Relaxed point defects in Sr2YTaO6 (I4/m)

Each is one defect in a periodic cell, named by the atoms that it adds and removes. Nearby atoms may have rearranged, and its site needn't be the most stable one. Unless it was free, the lattice is the bulk crystal's, which may come from another functional.

One O vacancy (O35Sr12Ta6Y6, charge +2), loosely relaxed in r2SCAN:
59
Lattice="2.8983 -8.6948 -4.2051 8.6948 -2.8983 4.2051 -2.8983 -8.6948 4.2051" pbc="T T T"
Sr 2.92 -11.445 -2.048
Sr 5.79 -8.713 -2.028
O 3.108 -8.611 -2.007
Sr 2.795 -5.694 -1.937
O 7.69 -12.793 -0.174
O 1.247 -9.759 -0.164
O 4.685 -13.553 -0.134
Ta 3.046 -14.427 -0.015
O 1.965 -12.79 -0.036
Y 0.043 -11.634 0.011
Y 5.846 -11.557 0.002
Ta 2.909 -8.676 0.009
O 1.845 -6.982 0.027
Ta 2.885 -2.858 0.032
O 3.96 -10.369 0.086
O 7.051 -9.717 0.144
Y -0.031 -5.792 0.079
O 3.964 -4.559 0.083
O 9.764 -10.392 0.163
O 4.578 -7.627 0.178
O 1.222 -3.961 0.206
O 2.505 -14.682 1.856
O 8.583 -14.381 1.972
Sr -0.006 -8.738 2.009
O 2.692 -8.714 1.985
O 8.744 -8.454 2.026
Sr 3.113 -5.851 2.01
O 2.886 -2.681 2.012
Sr 8.647 -11.629 2.089
Sr 5.878 -8.635 2.138
Sr 8.703 -5.858 2.118
O 5.867 -17.569 2.218
Sr 5.996 -14.446 2.162
O 5.864 -11.858 2.198
O -0.04 -11.712 2.238
Sr 2.926 -11.45 2.178
O 5.9 -5.891 2.186
O -0.467 -6.146 2.387
O 4.825 -15.684 4.025
O 4.704 -9.932 3.987
O 7.61 -16.446 4.125
Y 2.929 -14.496 4.136
O 7.465 -10.544 4.061
O -1.044 -9.855 4.088
Ta 5.849 -17.386 4.217
O 4.099 -12.635 4.183
Ta 5.797 -11.602 4.186
O 1.694 -10.566 4.185
Y 2.824 -8.671 4.193
O 4.119 -6.846 4.2
Ta 5.801 -5.786 4.178
O 7.54 -4.769 4.24
Y 8.634 -2.971 4.191
O 0.883 -7.552 4.278
O 6.827 -7.48 4.274
O 6.866 -13.273 4.387
Sr 5.647 -8.682 6.11
Sr 2.903 -11.539 6.238
O 5.743 -11.349 6.192

One O vacancy (O35Sr12Ta6Y6, charge +1, atomic moments summing to 0.4 μB), loosely relaxed in r2SCAN:
59
Lattice="2.8983 -8.6948 -4.2051 8.6948 -2.8983 4.2051 -2.8983 -8.6948 4.2051" pbc="T T T"
Sr 2.926 -11.512 -2.121
O 3.189 -8.857 -1.989
Sr 5.813 -8.709 -1.967
O 1.77 -12.963 -0.345
O 7.648 -12.807 -0.28
O 1.862 -7.023 -0.224
O 1.221 -9.744 -0.107
Y 0.018 -17.387 0.008
Ta 2.97 -14.485 -0.011
O 4.603 -13.508 -0.049
Y 0.021 -11.594 0
Y 5.801 -11.587 0.005
Ta 2.91 -8.708 0.001
Y -0.002 -5.797 0.014
Y 5.798 -5.8 -0.002
Ta 2.9 -2.877 0.022
O 7.044 -9.769 0.098
O 4.594 -7.666 0.117
O 1.227 -3.957 0.056
O 3.914 -10.415 0.241
O 3.948 -4.568 0.249
O 9.825 -10.313 0.299
O 2.6 -14.34 1.934
O 8.487 -14.262 1.972
Sr 0.009 -8.703 1.996
O 2.649 -8.537 1.983
O 8.571 -8.387 1.989
O 2.707 -2.61 1.992
Sr 5.912 -14.457 2.129
Sr -0.031 -14.385 2.137
Sr 8.642 -11.636 2.092
Sr 5.882 -8.631 2.13
Sr 2.899 -5.897 2.056
O 5.973 -17.645 2.227
O 5.941 -11.893 2.218
O 0.215 -11.811 2.224
Sr 2.882 -11.575 2.213
O 0.09 -6.143 2.238
O 6.014 -5.994 2.222
Sr 8.691 -5.809 2.183
O 4.706 -15.759 3.874
O -1.089 -9.954 3.863
O 4.705 -9.941 3.918
O 7.466 -10.531 4.095
Ta 5.815 -17.377 4.217
O 7.478 -16.313 4.159
O 4.111 -12.645 4.222
Ta 5.798 -11.587 4.199
O 1.697 -10.562 4.235
Y 2.862 -8.685 4.208
O 4.11 -6.84 4.19
Ta 5.79 -5.775 4.194
O 7.497 -4.702 4.242
O 6.856 -7.442 4.448
O 6.871 -13.24 4.505
O 0.943 -7.529 4.466
O 5.659 -11.293 6.192
Sr 2.947 -11.547 6.266
Sr 5.735 -8.677 6.283

One Sr vacancy (O36Sr11Ta6Y6, charge -2), relaxed in r2SCAN:
59
Lattice="2.8983 -8.6948 -4.2051 8.6948 -2.8983 4.2051 -2.8983 -8.6948 4.2051" pbc="T T T"
Sr 2.914 -11.57 -2.113
O 2.827 -8.899 -1.965
O 1.336 -15.588 -0.369
O 7.668 -12.809 -0.179
Y 5.665 -5.813 -0.07
O 1.164 -3.823 -0.083
Y 0.002 -17.305 0.034
Ta 2.915 -14.477 -0.034
O 1.901 -12.786 -0.019
Y 5.791 -11.584 0.005
O 9.649 -10.406 0.04
O 6.922 -9.693 0.046
Ta 2.898 -8.729 0.004
Ta 8.661 -8.7 -0.002
O 4.609 -7.748 -0.044
Y 0.124 -5.773 -0.037
Ta 2.873 -2.878 0.01
O 4.668 -13.483 0.073
Y -0.01 -11.686 0.051
O 3.881 -10.476 0.101
O 1.18 -9.775 0.07
O 1.826 -7.114 0.241
O 3.954 -4.485 0.388
O 2.989 -14.618 1.928
O 8.754 -14.28 1.997
O 3.039 -8.785 2.026
O 8.54 -8.59 1.968
O 2.725 -2.673 2.016
Sr 2.947 -17.407 2.092
Sr 8.715 -11.654 2.14
Sr 2.808 -11.546 2.082
Sr 0.017 -8.712 2.108
Sr 5.827 -8.664 2.093
Sr 8.588 -5.809 2.09
O 5.556 -17.556 2.197
Sr 5.778 -14.498 2.194
O 5.995 -11.655 2.239
O 0.109 -11.492 2.244
O 5.856 -5.974 2.206
Sr 2.864 -5.869 2.237
O 0.198 -5.545 2.172
O 7.356 -16.302 3.82
O 1.119 -7.457 4.021
O 4.085 -12.642 4.074
O 7.513 -4.739 4.141
O 4.699 -15.674 4.164
Ta 5.805 -11.615 4.219
O 1.72 -10.566 4.201
O 4.809 -9.897 4.2
O -1.007 -9.809 4.183
Y 2.912 -8.717 4.216
Ta 5.834 -5.779 4.21
O 6.826 -13.318 4.325
O 7.498 -10.539 4.32
O 6.883 -7.475 4.298
O 4.151 -6.851 4.358
Sr 2.885 -11.599 6.235
O 5.621 -11.638 6.201
Sr 5.859 -8.707 6.205

One interstitial O atom (O37Sr12Ta6Y6, charge -1, atomic moments summing to 0.9 μB), loosely relaxed in r2SCAN:
61
Lattice="2.8983 -8.6948 -4.2051 8.6948 -2.8983 4.2051 -2.8983 -8.6948 4.2051" pbc="T T T"
Y 2.879 -8.72 -4.156
Sr 2.825 -11.524 -2.117
Sr 5.821 -8.706 -1.957
O 3.131 -8.928 -1.934
O 7.586 -12.898 -0.192
O 1.828 -12.84 -0.211
O 1.873 -7.004 -0.242
O 1.197 -15.551 0.045
Ta 2.875 -14.504 0.031
O 4.564 -13.457 -0.024
Y 5.773 -11.6 0.021
O 1.167 -9.714 0.021
Ta 8.697 -8.74 -0.008
O 7.009 -9.786 0.126
Ta 2.878 -8.717 0.061
O 4.57 -7.657 0.123
Y 5.795 -5.808 0.084
O 1.268 -3.987 0.137
O 3.918 -10.387 0.302
O 4.008 -4.512 0.32
O 9.781 -10.358 0.381
O 2.708 -14.266 2.02
O 8.874 -14.118 2.023
O 2.551 -8.564 2.008
O 8.553 -8.407 2
Sr 2.69 -5.771 1.99
O 2.758 -2.589 2.01
Sr 0.005 -14.451 2.053
Sr 8.643 -11.664 2.134
Sr 0.032 -8.675 2.092
Sr 5.899 -8.625 2.12
Sr 5.825 -2.994 2.076
Sr 5.6 -14.294 2.22
O 0.166 -11.852 2.242
O 5.995 -11.788 2.237
Sr 2.799 -11.595 2.17
O 0.129 -6.086 2.249
O 6.274 -5.802 2.211
O 5.906 -17.859 2.277
Sr 8.742 -5.8 2.26
O 4.372 -6.97 3.219
O 4.65 -15.837 3.858
O -1.097 -9.968 3.887
O 4.759 -9.908 3.97
O 4.112 -12.634 4.097
O 7.463 -16.357 4.159
Y 8.673 -14.49 4.181
Ta 0.029 -11.55 4.243
Ta 5.785 -11.574 4.227
O 7.493 -10.567 4.22
O 1.689 -10.501 4.197
Y 8.691 -8.706 4.201
Ta 5.752 -5.852 4.24
O 7.491 -4.746 4.226
Y 2.969 -8.596 4.252
O 6.815 -13.28 4.465
O 6.89 -7.481 4.456
O 1.078 -7.444 4.556
O 4.289 -6.968 5.268
O 5.576 -11.389 6.201
Sr 5.759 -8.752 6.342

One interstitial Sr atom (O36Sr13Ta6Y6, charge +2), loosely relaxed in r2SCAN:
61
Lattice="2.8983 -8.6948 -4.2051 8.6948 -2.8983 4.2051 -2.8983 -8.6948 4.2051" pbc="T T T"
Sr 2.77 -11.532 -2.153
O 2.594 -8.951 -2.027
O 4.546 -7.626 -0.361
O 1.721 -12.905 -0.285
O 4.552 -13.369 -0.196
O 1.869 -6.988 -0.24
O 7.74 -12.692 -0.115
Y 5.798 -11.536 -0.067
O 3.911 -10.38 -0.104
Ta 2.926 -8.667 -0.075
Y 0.104 -5.73 -0.054
Ta 2.935 -14.473 -0.024
Y 0.019 -11.454 0.031
O 9.782 -10.27 0.027
Y 5.732 -5.799 -0.005
O 3.887 -4.595 0.017
Ta 2.905 -2.896 0.04
Y -0.007 -0.07 0.023
O 1.297 -15.627 0.061
Ta 8.61 -8.648 0.069
O 6.976 -9.698 0.228
O 1.224 -3.885 0.217
O 1.243 -9.71 0.303
O 2.909 -14.157 1.933
O 3.096 -8.475 1.949
Sr 0.062 -14.433 2.013
Sr 5.465 -14.309 2.004
O 8.805 -14.141 1.957
Sr 2.864 -11.564 1.965
O 8.566 -8.422 2.026
O 3.247 -2.679 1.971
Sr 2.995 -17.43 2.103
Sr 7.854 -16.351 2.074
Sr 8.734 -11.561 2.097
Sr 2.888 -5.839 2.07
O 5.68 -17.451 2.245
O -0.129 -11.601 2.229
O 5.45 -11.615 2.173
O 0.239 -6.155 2.194
O 5.66 -6.095 2.207
Sr 5.855 -8.706 2.264
Sr 0.238 -8.881 2.366
O 6.778 -13.309 3.935
O 1.683 -10.46 3.913
O 7.536 -4.818 3.908
O 4.696 -15.652 4.025
O 7.378 -10.481 3.953
Ta 5.736 -11.695 4.106
Ta 5.825 -5.668 4.103
Y 2.927 -8.675 4.156
O 4.052 -12.625 4.349
O -1.008 -9.887 4.327
O 7.363 -16.187 4.354
O 1.124 -7.42 4.432
O 4.043 -6.693 4.369
O 4.77 -9.901 4.506
O 6.779 -7.478 4.53
Sr 5.891 -14.487 6.142
O 6.086 -11.839 6.139
Sr 6.691 -9.616 6.088
Sr 2.928 -11.399 6.261

One interstitial Y atom (O36Sr12Ta6Y7, charge +3), loosely relaxed in r2SCAN:
61
Lattice="2.8983 -8.6948 -4.2051 8.6948 -2.8983 4.2051 -2.8983 -8.6948 4.2051" pbc="T T T"
Sr 2.833 -11.546 -2.156
Sr 5.907 -8.768 -2.062
O 2.815 -8.898 -2.042
O 1.167 -15.521 -0.329
O 1.987 -6.97 -0.279
O 4.521 -13.429 -0.243
O 1.754 -12.875 -0.225
Ta 2.906 -14.501 -0.087
O 7.714 -12.805 -0.11
Y 5.79 -11.595 -0.053
Ta 2.973 -8.701 -0.061
O 4.664 -7.741 -0.135
Y 0.239 -5.72 -0.122
O 3.888 -10.445 -0.042
Y 5.739 -5.845 0.03
Ta 2.952 -2.888 0.047
Y 0.043 -11.423 0.052
O 9.79 -10.291 0.074
O 6.997 -9.768 0.146
Ta 8.613 -8.677 0.09
O 3.914 -4.611 0.07
O 1.232 -3.836 0.065
O 1.223 -9.641 0.186
O 2.803 -14.334 1.896
Sr 5.453 -14.471 1.966
Sr 0.134 -14.415 1.982
O 8.865 -14.19 1.991
Sr 2.84 -11.637 1.997
O 3.027 -8.531 1.992
O 8.43 -8.453 2.026
O 3.17 -2.719 1.992
Sr 8.84 -11.599 2.099
O 0.205 -6.204 2.105
Sr 2.966 -5.903 2.1
O 0.065 -11.58 2.231
O 5.44 -11.62 2.172
Sr 5.847 -8.739 2.174
O 5.755 -17.426 2.27
Sr 8.006 -16.461 2.271
O 5.74 -6.156 2.26
Sr 0.379 -8.903 2.379
O 6.742 -13.387 3.93
O 4.692 -15.685 4.021
O 7.476 -10.583 3.974
O 1.769 -10.507 4.036
O 7.551 -4.828 3.962
Ta 5.724 -11.791 4.059
Y -2.857 -8.763 4.177
Y 3.005 -8.715 4.221
Ta 5.853 -5.738 4.173
O -0.938 -9.861 4.285
O 4.045 -12.642 4.363
O 1.112 -7.441 4.404
O 7.35 -16.179 4.486
O 4.133 -6.794 4.47
O 4.904 -9.91 4.558
O 6.858 -7.609 4.656
Y 6.817 -9.717 5.813
O 6.145 -11.776 6.111
Sr 5.887 -14.525 6.159
Sr 2.893 -11.445 6.317

One interstitial Y atom (O36Sr12Ta6Y7, charge +2, atomic moments summing to 0.8 μB), loosely relaxed in r2SCAN:
61
Lattice="2.8983 -8.6948 -4.2051 8.6948 -2.8983 4.2051 -2.8983 -8.6948 4.2051" pbc="T T T"
Sr 2.844 -11.534 -2.151
O 2.802 -8.908 -2.036
Sr 5.915 -8.757 -2.048
O 1.163 -15.517 -0.274
O 4.529 -13.427 -0.279
O 1.981 -6.964 -0.285
O 1.786 -12.854 -0.201
O 4.651 -7.718 -0.15
Ta 2.898 -14.501 -0.112
O 7.719 -12.808 -0.087
Ta 2.966 -8.693 -0.061
Y 0.199 -5.748 -0.125
Y 5.794 -11.597 -0.034
Y 0.048 -11.439 0.049
O 3.895 -10.43 -0.042
Y 5.768 -5.826 0.02
O 9.773 -10.297 0.122
Ta 8.612 -8.671 0.096
O 3.926 -4.607 0.052
O 1.238 -3.866 0.12
Ta 2.941 -2.897 0.056
O 6.99 -9.753 0.162
O 1.222 -9.641 0.199
O 2.826 -14.318 1.897
Sr 0.148 -14.431 1.981
Sr 5.471 -14.388 1.97
O 8.902 -14.213 1.991
Sr 2.867 -11.649 2.016
O 3.023 -8.514 1.991
O 8.422 -8.377 2.018
O 3.195 -2.726 1.997
Sr 8.819 -11.648 2.086
O 0.203 -6.235 2.113
Sr 2.953 -5.888 2.076
Sr 8.004 -16.492 2.245
O 5.422 -11.663 2.153
O 0.013 -11.573 2.241
Sr 5.846 -8.758 2.198
O 5.747 -17.466 2.277
O 5.726 -6.154 2.253
Sr 0.359 -8.923 2.388
O 6.801 -13.37 3.902
O 7.475 -10.525 3.857
O 4.712 -15.674 3.988
O 1.75 -10.501 4.02
O 7.548 -4.83 3.961
Ta 5.772 -11.752 4.095
Y -2.863 -8.753 4.17
Y 2.976 -8.693 4.223
Ta 5.861 -5.758 4.167
O -0.95 -9.872 4.328
O 4.059 -12.636 4.392
O 1.094 -7.448 4.413
O 7.375 -16.199 4.468
O 4.119 -6.784 4.475
O 4.848 -9.886 4.555
O 6.831 -7.6 4.613
Y 6.77 -9.78 5.779
Sr 5.904 -14.5 6.142
O 6.202 -11.868 6.155
Sr 2.901 -11.439 6.304

One interstitial Ta atom (O36Sr12Ta7Y6, charge +5), loosely relaxed in r2SCAN:
61
Lattice="2.8983 -8.6948 -4.2051 8.6948 -2.8983 4.2051 -2.8983 -8.6948 4.2051" pbc="T T T"
Sr 2.836 -11.489 -2.157
O 2.891 -8.814 -2.069
Sr 5.872 -8.747 -2.066
O 1.048 -15.452 -0.704
O 4.465 -13.45 -0.286
O 2.023 -6.967 -0.262
O 1.732 -12.902 -0.201
Ta 2.886 -14.501 -0.129
O 7.681 -12.704 -0.065
O 3.86 -10.458 -0.072
Ta 2.983 -8.698 -0.069
O 4.684 -7.756 -0.052
Y 0.327 -5.682 -0.141
Y 5.726 -11.564 -0.034
Y 0.01 -11.415 0.047
Y 5.7 -5.837 0.048
O 1.199 -3.771 0.028
O 9.791 -10.255 0.072
O 6.986 -9.772 0.073
O 1.245 -9.659 0.121
Ta 8.589 -8.665 0.105
O 3.879 -4.607 0.051
O 2.728 -14.471 1.834
Sr 5.403 -14.623 1.969
Sr 0.124 -14.361 1.997
O 8.915 -14.233 1.953
Sr 2.787 -11.607 1.971
O 3.042 -8.593 2.003
O 0.156 -6.398 2.037
O 3.108 -2.746 2.002
Sr 8.894 -11.537 2.12
Sr 5.812 -8.694 2.084
O 8.366 -8.521 2.051
Sr 2.962 -5.94 2.078
O 0.115 -11.553 2.226
O 5.417 -11.369 2.238
O 5.738 -17.343 2.277
O 5.743 -6.102 2.297
Sr 8.05 -16.52 2.357
Sr 0.452 -8.96 2.368
O 6.708 -13.365 3.829
O 7.524 -4.8 3.972
O 4.656 -15.668 4.09
Ta 5.674 -11.823 4.053
O 7.637 -10.638 4.135
O 1.794 -10.507 4.1
Y 3.031 -8.715 4.241
Ta 5.747 -5.582 4.198
Ta 0.045 -11.557 4.26
O -0.936 -9.826 4.269
O 4.027 -12.618 4.382
O 1.122 -7.441 4.352
O 7.301 -16.139 4.549
O 4.192 -6.805 4.464
O 5.063 -9.893 4.798
O 6.944 -8.031 4.898
Ta 6.938 -9.808 5.692
O 6.303 -11.717 6.065
Sr 5.837 -14.537 6.164
Sr 2.82 -11.373 6.352
Y 5.834 -11.637 8.346

One interstitial Ta atom (O36Sr12Ta7Y6, charge +4, atomic moments summing to 0.8 μB), loosely relaxed in r2SCAN:
61
Lattice="2.8983 -8.6948 -4.2051 8.6948 -2.8983 4.2051 -2.8983 -8.6948 4.2051" pbc="T T T"
Sr 2.813 -11.539 -2.17
O 2.88 -8.817 -2.059
Sr 5.888 -8.74 -2.058
O 1.126 -15.501 -0.548
O 4.517 -13.463 -0.289
O 1.983 -6.985 -0.257
O 1.774 -12.89 -0.184
Ta 2.921 -14.501 -0.1
O 7.713 -12.696 -0.088
Y 5.74 -11.565 -0.062
O 3.861 -10.461 -0.088
Ta 2.979 -8.706 -0.064
O 4.666 -7.735 -0.062
Y 0.256 -5.702 -0.143
Y 0.023 -11.453 0.035
O 3.902 -4.612 0.018
O 9.778 -10.27 0.105
O 6.969 -9.755 0.139
O 1.23 -9.663 0.123
Ta 8.594 -8.668 0.098
Y 5.737 -5.829 0.052
O 1.223 -3.817 0.064
O 2.777 -14.425 1.867
O 8.895 -14.217 1.946
Sr 5.459 -14.508 1.988
Sr 0.122 -14.41 1.993
Sr 2.786 -11.626 1.978
O 3.031 -8.591 1.994
O 8.374 -8.43 2.032
Sr 2.949 -5.937 2.035
O 3.159 -2.748 1.988
O 0.161 -6.326 2.072
O 0.07 -11.551 2.219
O 5.363 -11.566 2.177
Sr 8.863 -11.549 2.157
Sr 5.833 -8.708 2.158
O 5.704 -17.41 2.276
Sr 8.011 -16.535 2.266
Sr 0.406 -8.944 2.35
O 5.744 -6.125 2.292
O 6.764 -13.32 3.902
O 4.688 -15.656 4.038
Ta 5.707 -11.748 4.037
O 7.448 -10.532 3.988
O 7.541 -4.833 3.964
O 1.786 -10.513 4.059
Y -2.867 -8.754 4.165
Y 3.006 -8.711 4.229
Ta 5.756 -5.593 4.185
Ta 0.046 -11.569 4.251
O -0.942 -9.849 4.287
O 4.077 -12.635 4.444
O 1.115 -7.456 4.374
O 4.163 -6.779 4.437
O 7.326 -16.17 4.51
O 4.982 -9.911 4.7
O 6.963 -7.973 4.905
Ta 6.923 -9.785 5.82
Sr 5.871 -14.511 6.135
O 6.29 -11.68 6.114
Sr 2.866 -11.367 6.309

O in place of one Sr atom (O37Sr11Ta6Y6, charge -2), loosely relaxed in r2SCAN:
60
Lattice="2.8983 -8.6948 -4.2051 8.6948 -2.8983 4.2051 -2.8983 -8.6948 4.2051" pbc="T T T"
Y 2.863 -8.588 -4.146
Sr 2.923 -11.544 -2.123
Sr 5.821 -8.721 -1.994
O 2.581 -8.767 -1.912
O 1.389 -15.638 -0.31
O 3.967 -10.407 -0.14
Ta 2.94 -14.482 -0.019
Ta 2.896 -8.7 0.046
O 4.599 -7.716 -0.038
Y 0.167 -5.8 0
O 1.181 -3.854 0.044
Ta 2.868 -2.875 0.002
O 4.664 -13.433 0.079
Y 0.045 -11.694 0.115
Y 5.843 -11.582 0.051
O 7.059 -9.734 0.113
O 3.974 -4.473 0.095
O 1.933 -12.801 0.199
O 7.711 -12.805 0.164
O 1.249 -9.82 0.254
O 1.831 -7.145 0.533
O 3.105 -14.783 1.917
O 9.418 -9.441 1.917
O 9.016 -14.492 2.029
O 3.292 -8.937 2.042
O 8.457 -8.289 1.96
Sr 5.71 -3.003 1.971
O 3.055 -2.884 2.042
Sr 3.013 -11.478 2.07
Sr 5.818 -8.682 2.096
O 5.409 -17.24 2.191
Sr 5.74 -14.607 2.179
Sr -0.059 -8.71 2.172
O 5.66 -5.762 2.226
O -0.016 -5.431 2.183
Sr 8.645 -11.849 2.335
O -0.28 -11.337 2.26
O 5.672 -11.321 2.265
Sr 2.938 -5.769 2.264
O 6.933 -18.972 3.573
O 1.231 -7.356 3.8
O 7.369 -16.23 3.887
O 6.96 -13.204 3.899
Ta 5.84 -17.416 4.121
Y 2.813 -14.518 4.115
O 1.682 -10.512 4.075
O 6.883 -7.494 4.13
O 7.53 -4.725 4.084
O 4.703 -15.659 4.246
O 4.146 -12.674 4.172
Y 2.926 -8.698 4.212
Ta 5.877 -5.802 4.23
Ta 5.821 -11.585 4.253
O 7.501 -10.488 4.251
O 4.185 -6.852 4.382
O 4.749 -9.956 4.547
O -1.059 -9.847 4.499
O 6.029 -11.889 6.189
Sr 5.812 -14.417 6.285
Sr 5.932 -8.623 6.281

O in place of one Sr atom (O37Sr11Ta6Y6, charge -4), relaxed in r2SCAN:
60
Lattice="2.8983 -8.6948 -4.2051 8.6948 -2.8983 4.2051 -2.8983 -8.6948 4.2051" pbc="T T T"
Sr 2.874 -11.547 -2.059
O 2.829 -8.744 -1.913
Sr 5.824 -8.717 -1.92
O 1.435 -15.647 -0.435
Y 0.283 -5.703 -0.275
O 9.794 -10.33 -0.158
Ta 2.967 -14.496 -0.055
O 7.019 -9.77 -0.079
O 3.961 -10.457 -0.041
O 1.222 -9.879 0.031
Y 5.674 -5.804 -0.05
O 3.857 -4.598 0.029
O 1.155 -3.71 0.001
Y 0.054 -17.284 0.074
O 4.673 -13.466 0.135
Y 5.853 -11.583 0.058
Ta 2.861 -8.771 0.066
O 4.564 -7.715 0.15
O 1.881 -12.866 0.16
O 7.704 -12.82 0.19
O 1.776 -7.17 0.405
O 3.07 -14.827 1.916
O 9.005 -14.613 1.971
O 8.347 -9.365 2.012
Sr 5.906 -8.804 2.046
Sr 2.831 -11.537 2.103
O 3.009 -9.045 2.058
Sr 0.055 -8.721 2.085
Sr 8.519 -5.691 2.12
O 0.112 -5.393 2.14
O 2.968 -3.035 2.058
O 5.353 -17.282 2.199
Sr 5.745 -14.703 2.173
Sr 2.881 -5.767 2.215
O 5.773 -5.535 2.213
Sr 5.774 -2.867 2.191
Sr 8.682 -11.752 2.26
O 5.861 -11.394 2.283
O 0.177 -11.259 2.3
O 7.373 -16.352 3.238
O 1.263 -7.361 3.779
O 6.996 -7.428 3.909
O 6.906 -13.311 4.067
O 4.132 -12.689 4.063
Ta 0.018 -11.569 4.23
O 4.223 -6.875 4.208
Ta 5.876 -5.776 4.238
O 7.533 -4.673 4.24
Ta 5.948 -17.311 4.335
Ta 5.832 -11.62 4.251
O 1.805 -10.636 4.343
Y 2.923 -8.736 4.292
O 4.636 -15.755 4.409
Y 8.514 -14.888 4.407
O 4.79 -9.94 4.422
O -0.922 -9.794 4.422
O 7.476 -10.511 4.453
O 7.029 -16.221 5.65
Sr 6.164 -8.657 6.057
O 5.774 -11.869 6.226

O in place of one Sr atom (O37Sr11Ta6Y6, charge -3, atomic moments summing to 0.9 μB), loosely relaxed in r2SCAN:
60
Lattice="2.8983 -8.6948 -4.2051 8.6948 -2.8983 4.2051 -2.8983 -8.6948 4.2051" pbc="T T T"
Sr 2.933 -11.543 -2.111
Sr 5.82 -8.738 -1.969
O 2.776 -8.745 -1.916
O 1.42 -15.648 -0.412
O 9.764 -10.348 -0.196
O 6.999 -9.766 -0.053
Y 0.19 -5.786 -0.107
O 1.177 -3.817 -0.105
Ta 2.957 -14.498 -0.023
O 3.936 -10.464 -0.049
Y 5.684 -5.829 -0.05
Ta 2.911 -2.899 0.009
Y 0.04 -17.298 0.068
O 4.674 -13.479 0.142
Y -0.045 -11.812 0.116
Y 5.831 -11.595 0.056
O 1.202 -9.842 0.051
Ta 2.877 -8.761 0.059
O 4.579 -7.734 0.101
O 3.914 -4.57 0.073
O 1.912 -12.848 0.174
O 7.711 -12.805 0.18
O 1.788 -7.177 0.453
O 3.078 -14.839 1.931
O 9.03 -14.578 1.993
O 8.41 -9.194 2.02
O 2.896 -3.034 2.05
Sr 2.858 -11.528 2.123
O 3.073 -9.031 2.062
Sr 5.89 -8.768 2.065
Sr 0.03 -8.72 2.117
Sr 8.601 -5.749 2.116
Sr 5.775 -2.931 2.129
O 5.378 -17.304 2.217
Sr 5.719 -14.648 2.186
Sr 8.693 -11.676 2.225
Sr 2.901 -5.775 2.241
O 5.755 -5.606 2.224
O 0.09 -5.398 2.167
O 5.849 -11.357 2.285
O 0.131 -11.255 2.283
O 7.322 -16.263 3.303
O 1.241 -7.378 3.808
O 6.912 -13.282 4.035
O 6.951 -7.457 3.989
O 4.132 -12.692 4.065
Ta 5.879 -5.78 4.243
O 7.544 -4.703 4.2
Ta 5.87 -17.37 4.268
Ta 5.82 -11.624 4.257
O 1.762 -10.606 4.333
Y 2.925 -8.726 4.282
O 4.208 -6.864 4.277
O 4.666 -15.744 4.421
O -0.987 -9.852 4.437
O 7.469 -10.499 4.463
O 4.769 -9.956 4.474
O 7.214 -16.286 5.378
Sr 6.112 -8.659 6.107
O 5.803 -11.909 6.222

O in place of one Ta atom (O37Sr12Ta5Y6, charge +3, atomic moments summing to 1.7 μB), loosely relaxed in r2SCAN:
60
Lattice="2.8983 -8.6948 -4.2051 8.6948 -2.8983 4.2051 -2.8983 -8.6948 4.2051" pbc="T T T"
Sr 2.894 -11.719 -2.317
O 3.252 -8.456 -2.126
O 1.255 -15.518 -0.294
O 7.552 -12.851 -0.293
O 1.942 -12.699 -0.171
O 1.049 -8.026 -0.221
O 1.233 -4.029 -0.184
O 7.002 -9.723 -0.104
O 1.007 -9.381 -0.075
Ta 2.914 -14.441 -0.02
Y 5.792 -11.552 -0.002
Y 5.782 -5.831 0.002
Ta 2.876 -2.931 -0.034
O 9.768 -10.341 0.056
O 4.57 -13.378 0.276
O 4.495 -7.778 0.314
O 3.946 -4.593 0.26
O 3.444 -8.721 0.586
O 4.058 -10.032 0.767
Sr 8.664 -11.684 1.816
Sr 0.018 -14.489 1.912
O 2.828 -8.337 1.867
Sr 2.936 -17.443 1.982
O 2.581 -14.528 1.966
O 8.528 -14.289 1.978
O 8.6 -8.706 1.988
O 2.57 -2.782 1.994
Sr 5.882 -14.488 2.143
Sr 8.654 -5.824 2.077
O 5.919 -17.461 2.179
O 0.249 -11.764 2.199
Sr 2.809 -11.744 2.204
O 6.136 -11.622 2.226
Sr 5.983 -8.761 2.221
Sr -0.043 -8.557 2.193
O 6.014 -5.959 2.226
O 0.393 -5.74 2.204
Sr 2.972 -5.643 2.332
O 4.129 -12.753 4.033
O -1.089 -9.956 3.986
O 4.643 -9.994 3.97
O 4.743 -15.712 4.077
Ta 5.786 -17.39 4.175
O 7.482 -16.289 4.207
Y 8.7 -14.498 4.177
Ta 5.78 -11.622 4.176
Y 2.905 -8.706 4.216
Y 8.684 -8.734 4.219
O 1.079 -7.445 4.249
O 4.168 -6.888 4.223
Ta 5.811 -5.806 4.19
O 1.638 -10.532 4.264
O 7.426 -4.67 4.331
O 6.917 -13.215 4.416
O 6.952 -7.429 4.43
O 7.256 -10.359 4.545
Sr 2.912 -11.583 6.237
O 5.449 -11.6 6.163
Sr 5.681 -8.767 6.211
Y 5.787 -11.586 8.281
